Relaxed structures from a DFT study of these cases:
- an N dangling bond (backed by three Ga) with O in place of the N near the interface of Al2SiO5 on GaN(0001)
- an N dangling bond (backed by three Ga) near the interface of Al2SiO5 on GaN(0001)

They can include metastable forms and reference structures, such as a clean host or a free molecule. Learned potentials proposed many of the starting structures, and made any amorphous part.

A periodic cell (Al30Ga75H3N74O77Si15, charge +1, net moment 1 μB), relaxed in r2SCAN:
274
Lattice="11.4785 0 0 -0.4415 11.47 0 0.5053 -0.5656 23.5528" pbc="T T T"
N 10.31 7.822 0.047
N 1.034 10.128 0.041
N 3.613 0.917 0.051
N 0.487 1.661 0.062
N 2.711 3.952 0.103
N 9.413 10.867 0.068
O 8.097 5.525 0.195
N 4.991 6.261 0.354
Ga 8.497 0.731 0.494
Ga 5.417 1.464 0.511
Ga 7.584 3.717 0.558
Ga 9.896 5.993 0.624
Ga 3.613 7.578 0.583
Ga 5.92 9.822 0.571
Ga 2.841 10.569 0.628
Ga 2.258 2.176 0.711
Ga 10.709 2.998 0.661
Ga 4.491 4.432 0.682
Ga 1.443 5.292 0.659
Ga 6.795 6.826 0.655
Ga 0.607 8.327 0.671
Ga 8.968 9.076 0.706
Ga -0.303 11.374 0.72
N 8.496 0.682 2.474
N 5.42 1.427 2.489
N 7.612 3.726 2.525
N 5.882 9.866 2.527
N 2.308 2.181 2.63
N 10.709 2.974 2.6
N 4.518 4.473 2.623
N 1.448 5.288 2.6
N 9.848 6.033 2.573
N 6.753 6.806 2.604
N 3.632 7.565 2.562
N 0.58 8.326 2.596
N 8.968 9.09 2.621
N 2.781 10.609 2.573
N -0.323 11.368 2.634
Ga 6.744 0.176 3.179
Ga 3.666 0.918 3.218
Ga 8.93 2.458 3.186
Ga 5.859 3.203 3.196
Ga 2.751 3.98 3.241
Ga 11.159 4.759 3.232
Ga 8.07 5.507 3.192
Ga 4.967 6.281 3.198
Ga 10.29 7.811 3.242
Ga 7.187 8.589 3.229
Ga 4.111 9.342 3.202
Ga 9.372 10.888 3.226
Ga 0.543 1.688 3.265
Ga 1.895 7.056 3.259
Ga 1.023 10.108 3.254
N 6.736 0.171 5.136
N 8.938 2.454 5.137
N 5.849 3.217 5.144
N 8.061 5.515 5.147
N 4.96 6.285 5.148
N 3.645 0.923 5.169
N 0.549 1.685 5.204
N 2.749 3.98 5.183
N 11.155 4.753 5.171
N 1.881 7.057 5.194
N 10.28 7.822 5.183
N 7.174 8.587 5.17
N 4.09 9.346 5.156
N 1.003 10.113 5.194
N 9.378 10.88 5.17
Ga 11.585 -0.1 5.841
Ga 8.497 0.68 5.803
Ga 5.408 1.441 5.795
Ga 2.321 2.196 5.83
Ga 10.699 2.968 5.8
Ga 7.614 3.728 5.781
Ga 4.523 4.501 5.786
Ga 1.44 5.267 5.817
Ga 9.828 6.031 5.79
Ga 6.724 6.792 5.783
Ga 3.656 7.563 5.814
Ga 0.566 8.336 5.843
Ga 8.94 9.093 5.811
Ga 5.847 9.86 5.809
Ga 2.769 10.61 5.837
N 8.501 0.679 7.749
N 5.389 1.45 7.737
N 10.701 2.968 7.745
N 7.607 3.726 7.729
N 4.508 4.505 7.734
N 9.834 6.033 7.729
N 6.71 6.793 7.73
N 11.571 -0.105 7.802
N 2.309 2.194 7.791
N 1.438 5.272 7.757
N 3.648 7.561 7.755
N 0.57 8.351 7.791
N 8.935 9.086 7.76
N 5.833 9.861 7.758
N 2.753 10.606 7.797
Ga 8.054 5.527 8.319
Ga 6.723 0.187 8.362
Ga 3.646 0.915 8.42
Ga 0.525 1.687 8.404
Ga 8.94 2.465 8.383
Ga 5.827 3.239 8.367
Ga 2.755 3.997 8.397
Ga 11.153 4.752 8.366
Ga 4.947 6.276 8.408
Ga 1.892 7.056 8.405
Ga 10.278 7.817 8.38
Ga 7.16 8.574 8.381
Ga 4.075 9.323 8.446
Ga 9.352 10.86 8.434
Ga 0.993 10.129 8.486
N 8.067 5.541 10.244
N 6.711 0.217 10.286
N 8.944 2.482 10.341
N 5.811 3.255 10.31
N 11.161 4.746 10.313
N 1.891 7.055 10.337
N 10.304 7.805 10.316
N 7.144 8.565 10.324
N 3.637 0.912 10.385
N 0.499 1.681 10.366
N 2.734 3.998 10.361
N 4.932 6.258 10.363
N 4.068 9.299 10.399
N 9.306 10.85 10.406
N 0.976 10.161 10.501
Ga 5.401 1.459 10.944
Ga 2.283 2.198 10.888
Ga 7.592 3.784 10.855
Ga 9.825 6.03 10.859
Ga 6.71 6.772 10.896
Ga 5.843 9.879 10.925
Ga 8.441 0.706 10.973
Ga 10.694 2.996 10.977
Ga 4.497 4.502 11.031
Ga 1.428 5.295 10.955
Ga 0.576 8.316 10.967
Ga 8.912 9.015 11.022
Ga 11.479 -0.076 11.055
Ga 3.636 7.52 11.122
Ga 2.809 10.594 11.121
H 9.054 8.695 12.508
O 5.97 10.34 12.642
O 7.553 3.818 12.703
O 9.772 5.659 12.704
O 6.809 6.393 12.682
O 8.34 1.068 12.843
O 5.446 1.807 12.807
O 2.225 2.068 12.753
O 1.158 5.467 12.846
O 0.924 8.186 12.796
O 11.063 0.353 12.905
O 11.092 3.144 12.884
O 4.146 4.16 12.888
O 3.539 7.091 12.902
O 3.273 10.513 12.899
Al 7.106 2.25 13.414
Al 0.596 1.756 13.504
Al 11.13 4.822 13.473
Al 8.167 5.427 13.496
Al 3.858 2.245 13.59
Al 2.099 6.69 13.774
Al 9.487 0.159 13.901
O 8.101 10.079 14.047
Si 6.415 10.063 14.129
Si 0.513 8.843 14.223
Al 6.332 7.038 14.287
Si 4.236 4.781 14.411
Si 2.833 10.835 14.394
O 10.46 8.926 14.545
O 1.299 10.236 14.454
O 8.111 7.038 14.605
O 3.448 0.936 14.704
O 5.9 8.634 14.655
O 5.504 5.616 14.85
O 8.672 4.477 14.886
Al 8.798 8.632 14.888
O 2.878 5.494 15.04
O 7.125 2.326 15.094
O 4.072 3.269 15.109
O 1.11 7.553 15.115
O 6.447 -0.311 15.213
O 0.741 1.66 15.174
O 11.156 5.22 15.248
O 9.697 0.697 15.499
O 3.502 10.282 15.846
Si 9.723 4.729 16.001
Al 11.526 6.737 16.45
O 8.523 9.164 16.48
Al 0.967 0.761 16.566
Al 3.527 2.343 16.648
Si 6.641 2.407 16.571
Al 5.532 -0.346 16.662
O 5.255 1.512 16.843
O 10.05 3.331 16.81
O 1.701 3.474 16.848
Al 2.695 4.998 16.867
O 9.678 6.091 16.933
O 0.676 10.518 16.891
Al 9.436 1.352 17.025
O 6.528 3.878 17.167
O 2.603 0.937 17.287
O 1.426 6.15 17.41
Al 2.57 10.609 17.381
O 3.853 6.573 17.464
O 6.735 6.813 17.526
O 11.091 8.098 17.48
O 7.735 1.644 17.59
Al 11.666 3.222 17.633
O 3.889 3.829 17.704
O 11.261 1.38 17.883
Si 8.105 9.699 17.892
O 6.504 10.187 17.879
Si 0.332 9.384 18.019
O 9.354 -0.304 18.235
Al 8.428 6.755 18.159
Si 5.298 6.883 18.204
O 1.979 9.018 18.194
O 4.129 10.778 18.213
Al 2.431 7.291 18.382
Al 5.44 4.003 18.492
O 8.37 8.421 18.882
O 11.309 4.187 19.033
O 4.883 8.186 19.077
Al 5.29 9.882 19.135
Al 10.714 0.152 19.273
O 8.784 5.346 19.265
O 5.365 5.6 19.292
O 11.211 10.189 19.252
O 9.208 2.613 19.438
Al 7.553 1.913 19.458
Si 9.797 4.165 19.629
O 6.13 2.924 19.678
O 2.237 6.924 20.014
O 7.4 0.332 20.221
O 10.682 0.942 20.911
O 5.472 9.996 20.939
Al 5.604 6.011 20.991
O 10.226 3.889 21.247
O 1.754 -0.363 21.306
O 1.436 2.573 21.323
O 2.433 4.699 21.32
O 9.488 7.252 21.256
O 6.39 7.524 21.251
O 3.002 9.109 21.347
O 7.707 2.447 21.377
O 0.322 8.624 21.44
O 8.129 9.798 21.362
Al 9.461 2.247 21.525
O 4.593 2.382 21.471
O 0.461 6.049 21.482
Si 2.434 6.331 21.495
Si 6.87 10.779 21.46
Si 6.139 2.985 21.591
Al 0.531 4.225 21.601
O 4.106 6.707 21.589
Al 8.011 8.08 21.621
Al 4.641 8.493 21.633
O 6.139 4.597 21.717
Al 0.83 0.996 21.756
Al 3.093 3.151 21.809
Si 10.955 7.303 21.849
Si 1.572 9.61 21.818
H 4.072 0.378 22.583
H 9.912 10.228 22.6
N 7.22 -0.367 23.24
N 9.487 1.958 23.423
N 2.351 6.52 23.39
N 6.312 2.688 23.473
N 11.712 4.172 23.524
N 7.787 7.992 23.544
N 4.678 8.757 23.523

A periodic cell (Al30Ga75H3N74O77Si15, charge +2), relaxed in r2SCAN:
274
Lattice="11.4785 0 0 -0.4415 11.47 0 0.5053 -0.5656 23.5528" pbc="T T T"
N 3.617 0.923 0.046
N 10.313 7.829 0.045
N 1.036 10.134 0.037
N 0.49 1.667 0.061
N 2.713 3.959 0.106
N 9.415 10.873 0.064
O 8.097 5.533 0.202
N 4.998 6.257 0.33
Ga 8.501 0.738 0.488
Ga 5.419 1.47 0.505
Ga 7.59 3.721 0.554
Ga 9.9 6 0.617
Ga 6.788 6.83 0.638
Ga 3.625 7.573 0.561
Ga 5.923 9.831 0.56
Ga 2.843 10.574 0.619
Ga 2.26 2.18 0.706
Ga 10.712 3.004 0.657
Ga 4.491 4.444 0.679
Ga 1.443 5.298 0.654
Ga 0.611 8.334 0.666
Ga 8.972 9.082 0.699
Ga -0.3 11.38 0.714
N 8.5 0.688 2.47
N 5.422 1.433 2.486
N 7.616 3.731 2.524
N 5.885 9.873 2.521
N 2.311 2.185 2.627
N 10.712 2.979 2.598
N 4.521 4.482 2.628
N 1.449 5.292 2.599
N 9.85 6.039 2.57
N 6.749 6.811 2.604
N 3.642 7.565 2.559
N 0.584 8.332 2.593
N 8.97 9.096 2.617
N 2.784 10.613 2.567
N -0.319 11.372 2.631
Ga 6.748 0.184 3.171
Ga 3.668 0.923 3.211
Ga 8.935 2.462 3.181
Ga 5.865 3.205 3.189
Ga 2.747 3.982 3.235
Ga 11.16 4.764 3.227
Ga 8.076 5.51 3.182
Ga 4.969 6.286 3.201
Ga 1.894 7.059 3.25
Ga 10.293 7.816 3.236
Ga 7.19 8.602 3.218
Ga 4.117 9.353 3.191
Ga 1.026 10.113 3.247
Ga 9.376 10.895 3.219
Ga 0.545 1.693 3.259
N 6.738 0.176 5.13
N 8.939 2.46 5.133
N 5.849 3.223 5.139
N 8.061 5.524 5.142
N 4.963 6.29 5.15
N 4.092 9.348 5.148
N 3.647 0.927 5.164
N 0.551 1.691 5.2
N 2.752 3.984 5.179
N 11.156 4.759 5.168
N 1.885 7.062 5.188
N 10.283 7.828 5.179
N 7.175 8.591 5.163
N 1.005 10.118 5.189
N 9.38 10.886 5.165
Ga 11.586 -0.093 5.835
Ga 8.498 0.686 5.797
Ga 5.407 1.445 5.79
Ga 2.321 2.199 5.826
Ga 10.7 2.973 5.795
Ga 7.615 3.733 5.775
Ga 4.524 4.504 5.786
Ga 1.441 5.271 5.812
Ga 9.83 6.038 5.785
Ga 6.725 6.799 5.782
Ga 3.657 7.569 5.812
Ga 0.567 8.343 5.837
Ga 8.943 9.1 5.804
Ga 5.847 9.866 5.8
Ga 2.769 10.616 5.83
N 8.503 0.683 7.743
N 5.391 1.454 7.732
N 10.703 2.973 7.741
N 7.608 3.731 7.723
N 4.509 4.508 7.732
N 9.835 6.037 7.726
N 6.712 6.798 7.73
N 11.575 -0.102 7.796
N 2.311 2.197 7.787
N 1.441 5.275 7.752
N 3.649 7.564 7.752
N 0.572 8.354 7.787
N 8.936 9.09 7.755
N 5.835 9.863 7.75
N 2.755 10.609 7.791
Ga 8.056 5.53 8.319
Ga 6.726 0.192 8.357
Ga 3.649 0.918 8.418
Ga 0.528 1.691 8.401
Ga 8.943 2.469 8.38
Ga 5.829 3.242 8.367
Ga 2.756 3.999 8.398
Ga 11.156 4.754 8.365
Ga 4.948 6.278 8.409
Ga 1.893 7.057 8.404
Ga 10.279 7.821 8.375
Ga 7.162 8.58 8.377
Ga 4.077 9.326 8.443
Ga 9.356 10.868 8.426
Ga 0.997 10.133 8.483
N 8.068 5.544 10.241
N 6.713 0.22 10.279
N 8.945 2.486 10.336
N 5.812 3.259 10.308
N 11.163 4.75 10.309
N 1.891 7.056 10.333
N 10.305 7.808 10.316
N 7.147 8.569 10.322
N 3.639 0.913 10.382
N 0.5 1.685 10.361
N 2.736 4.001 10.36
N 4.934 6.26 10.361
N 4.07 9.3 10.394
N 9.308 10.855 10.397
N 0.978 10.164 10.495
Ga 5.401 1.462 10.945
Ga 2.283 2.201 10.888
Ga 7.592 3.787 10.857
Ga 9.826 6.031 10.863
Ga 6.711 6.774 10.899
Ga 5.84 9.884 10.923
Ga 8.441 0.711 10.971
Ga 10.695 2.999 10.978
Ga 4.496 4.504 11.038
Ga 1.428 5.297 10.96
Ga 0.58 8.32 10.969
Ga 8.912 9.027 11.008
Ga 11.482 -0.071 11.053
Ga 3.635 7.523 11.124
Ga 2.81 10.597 11.123
H 9.065 8.714 12.501
O 5.979 10.344 12.638
O 2.226 2.07 12.749
O 7.555 3.818 12.702
O 9.774 5.662 12.703
O 6.813 6.395 12.681
O 8.342 1.067 12.838
O 5.449 1.807 12.804
O 1.159 5.465 12.846
O 0.925 8.185 12.79
O 11.066 0.354 12.899
O 11.093 3.146 12.879
O 4.148 4.158 12.889
O 3.54 7.089 12.899
O 3.281 10.494 12.894
Al 7.109 2.25 13.415
Al 0.598 1.758 13.503
Al 11.13 4.822 13.479
Al 8.169 5.427 13.499
Al 3.858 2.242 13.592
Al 2.104 6.684 13.78
Al 9.491 0.158 13.896
O 8.105 10.071 14.038
Si 6.416 10.062 14.128
Si 0.514 8.841 14.218
Al 6.332 7.037 14.29
Si 4.24 4.776 14.415
O 1.301 10.232 14.446
Si 2.837 10.826 14.389
O 10.458 8.923 14.53
O 8.112 7.037 14.605
O 5.898 8.634 14.647
O 3.447 0.927 14.69
O 5.511 5.61 14.848
O 8.685 4.474 14.882
Al 8.802 8.627 14.895
O 2.884 5.494 15.043
O 7.13 2.329 15.094
O 4.072 3.264 15.111
O 1.111 7.552 15.11
O 6.454 -0.309 15.209
O 0.733 1.667 15.175
O 11.162 5.22 15.251
O 9.697 0.695 15.495
O 3.507 10.28 15.842
Si 9.727 4.73 16.005
Al 11.528 6.74 16.45
O 8.523 9.17 16.48
Al 0.974 0.77 16.567
Si 6.646 2.412 16.571
Al 5.535 -0.342 16.659
Al 3.533 2.355 16.663
O 5.261 1.517 16.844
O 10.053 3.334 16.817
O 1.708 3.475 16.858
Al 2.698 5.005 16.873
O 9.679 6.094 16.932
O 0.68 10.526 16.885
Al 9.443 1.353 17.023
O 6.536 3.884 17.169
O 2.611 0.942 17.283
O 1.429 6.155 17.412
Al 2.573 10.613 17.375
O 3.858 6.581 17.47
O 6.735 6.82 17.529
O 11.092 8.106 17.47
O 7.743 1.652 17.591
Al 11.671 3.227 17.642
O 3.898 3.84 17.709
O 11.265 1.385 17.884
Si 8.107 9.706 17.894
O 6.506 10.194 17.878
Si 0.334 9.39 18.012
O 9.358 -0.298 18.233
Al 8.429 6.762 18.159
Si 5.3 6.893 18.212
O 1.98 9.024 18.189
O 4.13 10.783 18.208
Al 2.433 7.3 18.38
Al 5.45 4.019 18.494
O 8.371 8.427 18.885
O 11.313 4.193 19.044
O 4.885 8.194 19.089
Al 5.292 9.892 19.133
O 11.215 10.191 19.249
Al 10.719 0.154 19.273
O 8.784 5.355 19.267
O 5.37 5.61 19.302
Al 7.557 1.92 19.453
O 9.208 2.623 19.453
Si 9.798 4.176 19.634
O 6.144 2.947 19.69
O 2.241 6.934 20.014
O 7.402 0.342 20.218
O 10.685 0.948 20.91
O 5.475 10.009 20.938
Al 5.604 6.024 21.001
O 1.757 -0.355 21.304
O 1.439 2.58 21.323
O 10.225 3.902 21.254
O 2.436 4.706 21.32
O 9.492 7.255 21.255
O 6.391 7.536 21.255
O 3.005 9.12 21.346
O 7.707 2.443 21.392
O 0.325 8.632 21.436
O 8.133 9.808 21.363
Al 9.465 2.254 21.519
O 4.599 2.398 21.473
O 0.471 6.059 21.483
Si 2.429 6.337 21.493
Si 6.874 10.789 21.456
Si 6.145 2.989 21.59
Al 0.533 4.231 21.594
O 4.103 6.716 21.589
Al 8.016 8.089 21.61
Al 4.644 8.505 21.623
O 6.165 4.61 21.721
Al 0.832 1.003 21.753
Al 3.094 3.158 21.808
Si 10.959 7.311 21.846
Si 1.574 9.619 21.812
H 4.074 0.384 22.578
H 9.914 10.236 22.597
N 7.223 -0.359 23.239
N 9.491 1.965 23.422
N 2.355 6.524 23.394
N 6.314 2.701 23.48
N 11.714 4.179 23.521
N 7.79 7.997 23.541
N 4.682 8.76 23.52

A periodic cell (Al30Ga75H3N74O77Si15), relaxed in r2SCAN:
274
Lattice="11.4785 0 0 -0.4415 11.47 0 0.5053 -0.5656 23.5528" pbc="T T T"
N 3.592 0.922 0.031
N 7.252 8.583 0.032
N 0.998 10.131 0.041
N 0.467 1.664 0.062
N 2.693 3.964 0.085
N 10.272 7.833 0.056
N 9.382 10.875 0.074
O 8.079 5.543 0.233
Ga 8.459 0.732 0.497
Ga 5.39 1.493 0.5
Ga 3.646 7.53 0.534
Ga 7.57 3.738 0.55
Ga 4.506 4.515 0.585
Ga 1.414 5.295 0.631
Ga 9.874 6.002 0.616
Ga 6.703 6.819 0.622
Ga 5.858 9.822 0.557
Ga 2.825 10.55 0.59
Ga 2.246 2.19 0.689
Ga 10.686 3.004 0.651
Ga 0.586 8.324 0.654
Ga 8.94 9.082 0.72
Ga -0.328 11.378 0.717
N 8.475 0.687 2.479
N 5.399 1.442 2.48
N 7.598 3.732 2.52
N 3.619 7.558 2.531
N 5.854 9.877 2.523
N 2.295 2.189 2.614
N 10.692 2.978 2.595
N 4.511 4.496 2.554
N 1.43 5.292 2.582
N 9.836 6.039 2.574
N 6.723 6.811 2.582
N 0.565 8.33 2.586
N 8.951 9.098 2.635
N 2.762 10.614 2.553
N -0.342 11.376 2.634
Ga 6.719 0.183 3.167
Ga 3.647 0.921 3.196
Ga 8.912 2.465 3.177
Ga 5.834 3.225 3.165
Ga 2.753 3.994 3.196
Ga 11.147 4.765 3.219
Ga 8.049 5.523 3.166
Ga 4.949 6.286 3.173
Ga 1.888 7.059 3.232
Ga 10.279 7.815 3.234
Ga 7.16 8.591 3.206
Ga 4.085 9.336 3.174
Ga 1.009 10.112 3.235
Ga 9.354 10.896 3.224
Ga 0.531 1.698 3.251
N 6.724 0.18 5.13
N 8.927 2.461 5.133
N 5.836 3.228 5.124
N 8.052 5.523 5.133
N 4.95 6.288 5.132
N 4.076 9.348 5.14
N 3.634 0.928 5.155
N 0.542 1.692 5.196
N 2.746 3.986 5.155
N 11.148 4.757 5.164
N 1.873 7.06 5.178
N 10.272 7.828 5.18
N 7.161 8.592 5.158
N 0.993 10.118 5.183
N 9.368 10.888 5.17
Ga 11.577 -0.093 5.83
Ga 8.486 0.687 5.794
Ga 5.395 1.452 5.778
Ga 2.315 2.206 5.812
Ga 10.691 2.975 5.789
Ga 7.601 3.737 5.764
Ga 4.513 4.508 5.772
Ga 1.436 5.269 5.797
Ga 9.819 6.034 5.776
Ga 6.713 6.796 5.765
Ga 3.647 7.566 5.795
Ga 0.56 8.339 5.828
Ga 8.929 9.098 5.796
Ga 5.833 9.864 5.788
Ga 2.76 10.616 5.819
N 8.499 0.685 7.744
N 5.384 1.46 7.726
N 10.699 2.975 7.74
N 7.603 3.732 7.719
N 4.505 4.509 7.725
N 1.438 5.273 7.745
N 9.833 6.036 7.72
N 6.707 6.795 7.717
N 3.647 7.561 7.742
N 5.828 9.867 7.742
N 11.569 -0.099 7.796
N 2.308 2.201 7.782
N 0.571 8.355 7.782
N 8.933 9.092 7.75
N 2.75 10.612 7.785
Ga 6.718 0.194 8.344
Ga 8.053 5.532 8.309
Ga 3.643 0.919 8.411
Ga 0.525 1.694 8.396
Ga 8.937 2.472 8.374
Ga 5.824 3.246 8.362
Ga 2.755 4.003 8.394
Ga 11.154 4.758 8.359
Ga 4.947 6.279 8.4
Ga 1.893 7.056 8.393
Ga 10.276 7.821 8.365
Ga 7.156 8.578 8.361
Ga 4.072 9.325 8.428
Ga 9.351 10.865 8.427
Ga 0.993 10.135 8.474
N 8.074 5.547 10.236
N 6.712 0.225 10.267
N 8.949 2.489 10.336
N 5.814 3.263 10.31
N 11.168 4.753 10.312
N 1.898 7.052 10.327
N 10.308 7.811 10.303
N 7.144 8.567 10.301
N 3.64 0.912 10.383
N 0.503 1.69 10.361
N 2.742 4.003 10.364
N 4.939 6.258 10.36
N 4.071 9.296 10.381
N 9.31 10.854 10.409
N 0.981 10.168 10.491
Ga 5.405 1.464 10.938
Ga 2.288 2.202 10.887
Ga 7.598 3.793 10.853
Ga 9.832 6.038 10.856
Ga 6.718 6.777 10.891
Ga 0.583 8.32 10.948
Ga 5.846 9.882 10.896
Ga 8.439 0.712 10.963
Ga 10.699 3.004 10.98
Ga 4.502 4.506 11.048
Ga 1.434 5.298 10.963
Ga 8.91 9.014 11.009
Ga 11.487 -0.067 11.052
Ga 3.641 7.521 11.117
Ga 2.818 10.588 11.12
H 9.015 8.648 12.488
O 6.01 10.35 12.605
O 7.571 3.832 12.702
O 9.791 5.676 12.704
O 6.835 6.407 12.678
O 8.347 1.086 12.833
O 5.455 1.817 12.799
O 2.234 2.09 12.75
O 0.962 8.183 12.759
O 11.088 0.373 12.906
O 11.1 3.158 12.887
O 4.16 4.163 12.919
O 1.185 5.455 12.866
O 3.57 7.076 12.897
O 3.305 10.434 12.888
Al 7.111 2.262 13.411
Al 0.616 1.779 13.518
Al 11.139 4.834 13.492
Al 8.188 5.432 13.507
Al 3.866 2.24 13.605
Al 2.152 6.659 13.795
Al 9.505 0.184 13.884
O 8.137 10.096 14.012
Si 6.449 10.084 14.094
Si 0.551 8.826 14.187
Al 6.348 7.048 14.283
O 1.332 10.211 14.447
Si 2.872 10.797 14.383
Si 4.276 4.767 14.451
O 10.492 8.89 14.475
O 3.463 0.895 14.649
O 8.125 7.04 14.617
O 5.937 8.655 14.625
Al 8.833 8.637 14.849
O 8.75 4.483 14.883
O 5.559 5.602 14.851
O 7.116 2.407 15.083
O 4.089 3.252 15.138
O 2.946 5.513 15.104
O 1.155 7.546 15.086
O 6.472 -0.272 15.154
O 0.789 1.734 15.192
O 11.192 5.251 15.268
O 9.726 0.761 15.463
O 3.553 10.28 15.846
Si 9.76 4.763 16.034
Al 0.094 6.765 16.438
O 8.625 9.238 16.421
Al 5.615 -0.37 16.648
Al 1.069 0.848 16.585
Si 6.68 2.448 16.578
O 5.315 1.527 16.841
Al 3.644 2.404 16.751
O 10.1 3.377 16.865
O 0.761 10.599 16.885
Al 9.496 1.378 17.008
O 1.756 3.527 16.983
Al 2.772 5.052 16.971
O 9.696 6.124 16.958
O 6.609 3.902 17.222
O 2.696 0.993 17.308
O 1.459 6.195 17.424
O 11.154 8.166 17.399
Al 2.657 10.649 17.395
O 7.782 1.618 17.529
Al 11.703 3.261 17.723
O 4.007 3.894 17.747
O 3.89 6.622 17.687
O 6.707 6.799 17.721
Si 8.143 9.713 17.83
O 6.529 10.141 17.75
O 11.305 1.405 17.892
Si 0.388 9.438 17.975
O 9.366 -0.271 18.23
Al 8.426 6.75 18.225
O 2.023 9.068 18.196
O 4.212 10.817 18.216
Al 2.414 7.338 18.447
Si 5.319 6.909 18.516
Al 5.562 4.088 18.596
O 8.433 8.459 18.827
O 11.303 4.123 19.18
Al 5.444 10.072 19.217
O 11.239 10.203 19.217
Al 10.744 0.157 19.259
O 8.809 5.325 19.269
O 4.965 8.313 19.276
Al 7.533 1.727 19.387
O 9.148 2.562 19.468
O 5.384 5.595 19.543
O 6.185 2.808 19.634
Si 9.742 4.112 19.682
O 7.102 0.07 19.957
O 2.081 6.964 20.051
O 10.672 0.908 20.909
O 5.354 10.026 21.083
O 1.741 -0.371 21.305
O 7.65 1.957 21.348
O 1.411 2.564 21.307
O 10.116 3.829 21.303
O 2.335 4.717 21.301
O 9.405 7.311 21.269
O 6.358 7.495 21.338
O 8.046 9.849 21.349
O 4.605 2.573 21.427
O 2.936 9.05 21.361
Al 9.422 2.162 21.533
Si 6.232 2.923 21.514
O 6.679 4.462 21.497
Al 5.679 5.87 21.498
O 0.304 6.026 21.471
Si 2.422 6.346 21.493
O 4.057 6.674 21.51
Al 4.613 8.434 21.52
O 0.242 8.644 21.456
Si 6.762 10.8 21.477
Al 0.456 4.229 21.558
Al 7.941 8.124 21.678
Al 0.822 0.99 21.759
Al 3.05 3.194 21.79
Si 10.879 7.311 21.849
Si 1.525 9.592 21.817
H 4.05 0.361 22.563
H 9.888 10.23 22.608
N 7.184 -0.346 23.255
N 9.462 1.952 23.432
N 6.319 2.697 23.426
N 2.32 6.517 23.372
N 11.68 4.171 23.511
N 5.493 5.709 23.53
N 4.637 8.733 23.491
